Relaxed surfaces of NaCaAsO4 (Pnma)

Miller indices refer to the conventional cell with roughly a = 11.5 Å, b = 6.7 Å, c = 5.2 Å. A slab's termination, or an adsorbate's site, needn't be the most stable one. Unless it was free, the lattice is the bulk crystal's, which may come from another functional.

A (010) slab with H2O added as an adsorbate (16 As, 16 Ca, 2 H, 16 Na and 65 O atoms), relaxed in r2SCAN with the first 34 atoms held:
115
Lattice="10.4382 0 0 0 11.477 0 0 0 28.3" pbc="T T F"
Na 2.475 5.549 6.231
Na 7.703 5.572 6.246
O 1.063 3.728 6.576
O 6.29 3.735 6.572
O 1.782 9.149 6.752
O 7.03 9.133 6.765
O 0.812 6.164 7.736
O 6.029 6.164 7.741
O 1.831 0.365 7.767
O 7.043 0.36 7.763
O 3.82 4.45 7.761
O 9.038 4.456 7.772
As 0.286 4.551 7.827
As 5.506 4.551 7.822
As 2.341 10.237 7.906
As 7.566 10.237 7.917
Ca 2.496 2.452 8.001
Ca 7.714 2.452 8.001
Ca 0.085 8.34 8.092
Ca 5.309 8.34 8.092
O 4.004 10.161 8.08
O 9.228 10.174 8.099
O 6.193 3.849 9.225
O 0.979 3.851 9.227
O 1.534 9.652 9.333
O 6.751 9.654 9.339
Na 0.044 0.035 9.447
Na 5.253 0.032 9.439
Na 2.558 5.709 9.568
Na 7.771 5.71 9.57
O 3.676 1.95 9.908
O 8.895 1.948 9.904
O 4.102 7.59 9.918
O 9.319 7.588 9.919
As 2.978 1.116 11.227
As 8.196 1.118 11.227
O 1.3 1.205 11.194
O 6.519 1.205 11.189
O 1.288 6.893 11.205
O 6.508 6.895 11.207
Ca 2.581 8.972 11.234
Ca 7.8 8.971 11.234
O 3.603 11.032 11.242
Ca 0.022 3.214 11.262
Ca 5.244 3.214 11.264
O 4.204 5.25 11.268
O 9.42 5.249 11.27
As 4.829 6.821 11.254
As 10.048 6.818 11.252
O 8.823 11.034 11.253
O 3.678 1.926 12.557
O 8.893 1.931 12.559
O 4.142 7.644 12.578
O 9.364 7.644 12.576
Na 2.607 5.749 12.937
Na 7.828 5.752 12.945
Na 0.006 11.468 12.868
Na 5.221 11.462 12.86
O 1.065 3.816 13.242
O 6.29 3.813 13.247
O 1.534 9.566 13.234
O 6.749 9.559 13.228
O 1.603 0.483 14.543
O 6.823 0.481 14.529
Ca 2.639 2.525 14.537
As 7.442 10.386 14.545
Ca 7.858 2.519 14.554
O 3.908 4.54 14.603
O 9.127 4.532 14.617
As 0.366 4.622 14.576
As 5.585 4.623 14.575
O 0.988 6.185 14.562
O 6.206 6.187 14.567
Ca 5.167 8.245 14.592
Ca 10.415 8.245 14.564
O 3.904 10.319 14.582
O 9.12 10.304 14.598
As 2.226 10.388 14.559
O 1.074 3.793 15.892
O 6.29 3.796 15.897
O 1.496 9.614 15.89
O 6.713 9.619 15.882
Na 5.181 0.023 16.226
Na 10.401 0.012 16.238
Na 2.659 5.712 16.349
Na 7.807 5.695 16.368
O 3.647 1.927 16.549
O 9.336 7.546 16.473
O 4.107 7.598 16.505
O 8.83 1.855 16.587
O 1.366 7.003 17.725
Ca 7.887 8.871 17.697
Ca 10.362 3.232 17.79
Ca 5.137 3.295 17.814
O 6.571 7.075 17.754
Ca 2.622 8.931 17.814
As 2.952 1.19 17.931
As 10.147 6.893 17.851
As 4.901 6.992 17.922
As 8.164 1.155 18.004
O 1.267 1.274 17.961
O 9.601 5.313 18.003
O 4.418 5.375 18.034
O 3.524 11.071 17.981
O 6.48 1.29 18.076
O 8.662 11.009 18.068
O 4.335 8.042 19.107
O 9.585 7.95 19.069
O 3.698 2.005 19.207
O 8.982 1.957 19.239
Na 0.023 0.104 19.54
H 0.22 8.808 19.472
Na 5.11 0.193 19.56
O 1.011 9.482 19.693
H 1.458 9.091 20.45

A (010) slab with NH3 added as an adsorbate (16 As, 16 Ca, 3 H, 1 N, 16 Na and 64 O atoms), relaxed in r2SCAN with the first 34 atoms held:
116
Lattice="10.4382 0 0 0 11.477 0 0 0 28.3" pbc="T T F"
Na 2.475 5.549 6.231
Na 7.703 5.572 6.246
O 1.063 3.728 6.576
O 6.29 3.735 6.572
O 1.782 9.149 6.752
O 7.03 9.133 6.765
O 0.812 6.164 7.736
O 6.029 6.164 7.741
O 1.831 0.365 7.767
O 7.043 0.36 7.763
O 3.82 4.45 7.761
O 9.038 4.456 7.772
As 0.286 4.551 7.827
As 5.506 4.551 7.822
As 2.341 10.237 7.906
As 7.566 10.237 7.917
Ca 2.496 2.452 8.001
Ca 7.714 2.452 8.001
Ca 0.085 8.34 8.092
Ca 5.309 8.34 8.092
O 4.004 10.161 8.08
O 9.228 10.174 8.099
O 6.193 3.849 9.225
O 0.979 3.851 9.227
O 1.534 9.652 9.333
O 6.751 9.654 9.339
Na 0.044 0.035 9.447
Na 5.253 0.032 9.439
Na 2.558 5.709 9.568
Na 7.771 5.71 9.57
O 3.676 1.95 9.908
O 8.895 1.948 9.904
O 4.102 7.59 9.918
O 9.319 7.588 9.919
As 2.978 1.116 11.227
As 8.196 1.118 11.227
O 1.3 1.205 11.193
O 6.518 1.205 11.188
O 1.288 6.893 11.207
O 6.508 6.895 11.207
Ca 2.58 8.971 11.231
Ca 7.801 8.971 11.236
O 3.603 11.032 11.244
Ca 0.024 3.215 11.264
Ca 5.243 3.213 11.265
O 9.42 5.248 11.268
O 4.203 5.25 11.271
As 4.829 6.82 11.253
As 10.047 6.818 11.252
O 8.822 11.034 11.251
O 3.678 1.926 12.558
O 8.892 1.931 12.558
O 4.143 7.647 12.576
O 9.363 7.642 12.577
Na 7.829 5.743 12.94
Na 0 11.471 12.867
Na 5.222 11.463 12.861
Na 2.611 5.756 12.95
O 1.071 3.825 13.242
O 1.53 9.569 13.225
O 6.752 9.562 13.232
O 6.284 3.807 13.252
O 1.599 0.488 14.535
O 6.815 0.482 14.533
Ca 2.641 2.527 14.539
As 2.22 10.394 14.547
Ca 7.856 2.518 14.553
O 3.909 4.541 14.618
O 9.13 4.53 14.613
As 0.37 4.622 14.58
As 5.586 4.623 14.58
O 0.99 6.186 14.581
O 6.214 6.184 14.558
Ca 5.184 8.24 14.577
Ca 10.404 8.247 14.572
O 3.899 10.314 14.595
O 9.118 10.314 14.598
As 7.439 10.389 14.553
O 1.076 3.783 15.891
O 6.292 3.797 15.902
O 1.491 9.621 15.88
O 6.711 9.619 15.888
Na 5.179 0.031 16.233
Na 10.39 0.011 16.248
Na 2.619 5.711 16.391
Na 7.85 5.7 16.355
O 4.119 7.563 16.477
O 9.354 7.578 16.489
O 3.627 1.899 16.559
O 8.817 1.855 16.584
O 6.587 7.042 17.722
Ca 2.693 8.906 17.709
Ca 7.887 8.871 17.728
Ca 10.343 3.241 17.788
Ca 5.126 3.287 17.808
O 1.362 7.085 17.79
As 10.136 6.938 17.899
As 4.924 6.972 17.903
As 2.925 1.188 17.95
As 8.143 1.163 18.002
O 1.241 1.277 17.983
O 9.655 5.326 17.979
O 4.408 5.37 18.047
O 3.472 11.059 18.027
O 6.456 1.285 18.062
O 8.652 11.024 18.084
O 9.505 7.934 19.104
O 4.373 8.063 19.061
O 3.685 2.009 19.214
O 8.936 1.992 19.237
Na 5.097 0.2 19.568
Na 10.417 0.173 19.616
H 0.228 8.89 20.139
N 0.727 9.61 20.693
H 1.673 9.268 20.835
H 0.303 9.555 21.614

A (010) slab with NH3 added as an adsorbate (16 As, 16 Ca, 3 H, 1 N, 16 Na and 64 O atoms), relaxed in r2SCAN with the first 34 atoms held:
116
Lattice="10.4382 0 0 0 11.477 0 0 0 28.3" pbc="T T F"
Na 2.475 5.549 6.231
Na 7.703 5.572 6.246
O 1.063 3.728 6.576
O 6.29 3.735 6.572
O 1.782 9.149 6.752
O 7.03 9.133 6.765
O 0.812 6.164 7.736
O 6.029 6.164 7.741
O 1.831 0.365 7.767
O 7.043 0.36 7.763
O 3.82 4.45 7.761
O 9.038 4.456 7.772
As 0.286 4.551 7.827
As 5.506 4.551 7.822
As 2.341 10.237 7.906
As 7.566 10.237 7.917
Ca 2.496 2.452 8.001
Ca 7.714 2.452 8.001
Ca 0.085 8.34 8.092
Ca 5.309 8.34 8.092
O 4.004 10.161 8.08
O 9.228 10.174 8.099
O 6.193 3.849 9.225
O 0.979 3.851 9.227
O 1.534 9.652 9.333
O 6.751 9.654 9.339
Na 0.044 0.035 9.447
Na 5.253 0.032 9.439
Na 2.558 5.709 9.568
Na 7.771 5.71 9.57
O 3.676 1.95 9.908
O 8.895 1.948 9.904
O 4.102 7.59 9.918
O 9.319 7.588 9.919
As 2.978 1.117 11.227
As 8.196 1.118 11.227
O 1.3 1.206 11.194
O 6.518 1.205 11.188
O 1.288 6.893 11.207
O 6.508 6.894 11.206
Ca 2.581 8.971 11.23
Ca 7.801 8.971 11.235
O 3.603 11.033 11.245
Ca 0.024 3.215 11.265
Ca 5.244 3.214 11.265
O 9.42 5.248 11.267
O 4.203 5.25 11.271
As 4.829 6.82 11.253
As 10.047 6.817 11.252
O 8.822 11.034 11.251
O 3.678 1.926 12.558
O 8.892 1.932 12.559
O 4.143 7.646 12.576
O 9.362 7.64 12.578
Na 7.829 5.742 12.939
Na 0 11.47 12.866
Na 5.223 11.463 12.86
Na 2.61 5.756 12.951
O 1.071 3.826 13.242
O 1.53 9.57 13.223
O 6.752 9.561 13.232
O 6.284 3.806 13.253
O 1.601 0.488 14.533
O 6.815 0.482 14.532
Ca 2.642 2.528 14.539
As 2.221 10.394 14.544
Ca 7.856 2.517 14.554
O 3.91 4.542 14.619
O 9.13 4.529 14.614
As 0.37 4.621 14.582
As 5.587 4.623 14.581
O 0.99 6.186 14.585
O 6.216 6.183 14.557
Ca 5.185 8.239 14.576
Ca 10.403 8.247 14.572
O 3.899 10.313 14.594
O 9.118 10.313 14.598
As 7.439 10.388 14.552
O 1.076 3.781 15.892
O 6.293 3.798 15.903
O 1.49 9.621 15.877
O 6.711 9.619 15.888
Na 5.181 0.032 16.232
Na 10.391 0.01 16.246
Na 2.616 5.71 16.394
Na 7.854 5.699 16.354
O 4.119 7.559 16.476
O 9.354 7.58 16.491
O 3.631 1.903 16.559
O 8.818 1.853 16.586
O 6.585 7.037 17.723
Ca 2.696 8.91 17.703
Ca 7.883 8.868 17.729
Ca 10.345 3.239 17.79
Ca 5.129 3.287 17.811
O 1.362 7.091 17.796
As 2.929 1.188 17.948
As 10.136 6.941 17.902
As 4.922 6.97 17.904
As 8.147 1.159 18.005
O 1.246 1.276 17.98
O 9.66 5.327 17.977
O 3.479 11.06 18.019
O 6.46 1.283 18.065
O 4.404 5.369 18.053
O 8.655 11.02 18.084
O 9.499 7.931 19.107
O 4.374 8.066 19.06
O 3.689 2.007 19.213
O 8.943 1.984 19.239
Na 5.099 0.195 19.568
Na 10.428 0.155 19.606
H 0.226 8.888 20.135
N 0.804 9.587 20.638
H 1.742 9.199 20.679
H 0.484 9.549 21.601

A (010) slab (16 As, 16 Ca, 16 Na and 64 O atoms), relaxed in r2SCAN with the first 34 atoms held:
112
Lattice="10.4382 0 0 0 11.477 0 0 0 28.3" pbc="T T F"
Na 2.475 5.549 6.231
Na 7.703 5.572 6.246
O 1.063 3.728 6.576
O 6.29 3.735 6.572
O 1.782 9.149 6.752
O 7.03 9.133 6.765
O 0.812 6.164 7.736
O 6.029 6.164 7.741
O 1.831 0.365 7.767
O 7.043 0.36 7.763
O 3.82 4.45 7.761
O 9.038 4.456 7.772
As 0.286 4.551 7.827
As 5.506 4.551 7.822
As 2.341 10.237 7.906
As 7.566 10.237 7.917
Ca 2.496 2.452 8.001
Ca 7.714 2.452 8.001
Ca 0.085 8.34 8.092
Ca 5.309 8.34 8.092
O 4.004 10.161 8.08
O 9.228 10.174 8.099
O 6.193 3.849 9.225
O 0.979 3.851 9.227
O 1.534 9.652 9.333
O 6.751 9.654 9.339
Na 0.044 0.035 9.447
Na 5.253 0.032 9.439
Na 2.558 5.709 9.568
Na 7.771 5.71 9.57
O 3.676 1.95 9.908
O 8.895 1.948 9.904
O 4.102 7.59 9.918
O 9.319 7.588 9.919
As 2.977 1.117 11.228
As 8.196 1.117 11.225
O 1.299 1.206 11.193
O 6.518 1.204 11.188
O 1.288 6.893 11.205
O 6.509 6.896 11.207
Ca 2.58 8.971 11.232
Ca 7.802 8.972 11.235
O 3.602 11.033 11.246
O 8.823 11.034 11.249
Ca 0.023 3.214 11.265
Ca 5.244 3.213 11.265
O 4.205 5.25 11.268
O 9.42 5.249 11.27
As 4.829 6.82 11.252
As 10.047 6.818 11.252
O 3.676 1.928 12.56
O 8.892 1.93 12.557
O 4.143 7.644 12.576
O 9.363 7.644 12.576
Na 2.612 5.746 12.942
Na 7.83 5.749 12.946
Na 0.002 11.469 12.864
Na 5.222 11.466 12.861
O 1.532 9.57 13.228
O 6.754 9.569 13.23
O 1.064 3.81 13.25
O 6.285 3.81 13.25
O 1.596 0.487 14.538
O 6.813 0.488 14.536
Ca 2.634 2.524 14.545
Ca 7.853 2.523 14.543
O 3.909 4.533 14.615
O 9.128 4.534 14.619
As 0.368 4.622 14.582
As 5.587 4.62 14.582
O 0.996 6.182 14.561
O 6.214 6.181 14.564
Ca 5.192 8.242 14.573
Ca 10.409 8.242 14.572
O 3.899 10.317 14.598
O 9.118 10.319 14.602
As 2.22 10.393 14.551
As 7.439 10.395 14.553
O 1.069 3.791 15.902
O 6.284 3.788 15.903
O 1.492 9.621 15.885
O 6.711 9.626 15.887
Na 5.162 0.026 16.235
Na 10.386 0.025 16.236
Na 2.647 5.708 16.366
Na 7.864 5.697 16.374
O 4.143 7.562 16.472
O 9.363 7.559 16.469
O 3.585 1.886 16.584
O 8.808 1.884 16.579
O 1.391 7.044 17.729
O 6.614 7.049 17.724
Ca 2.695 8.872 17.713
Ca 7.919 8.875 17.712
Ca 5.103 3.283 17.81
Ca 10.324 3.287 17.804
As 4.951 6.978 17.899
As 10.166 6.974 17.899
As 2.895 1.184 17.985
As 8.115 1.186 17.981
O 1.209 1.285 18.046
O 6.428 1.283 18.036
O 4.436 5.374 18.045
O 9.646 5.372 18.045
O 3.418 11.047 18.065
O 8.64 11.05 18.072
O 4.401 8.072 19.051
O 9.609 8.063 19.052
O 3.679 1.999 19.237
O 8.892 2.01 19.231
Na 5.09 0.163 19.561
Na 10.305 0.19 19.581
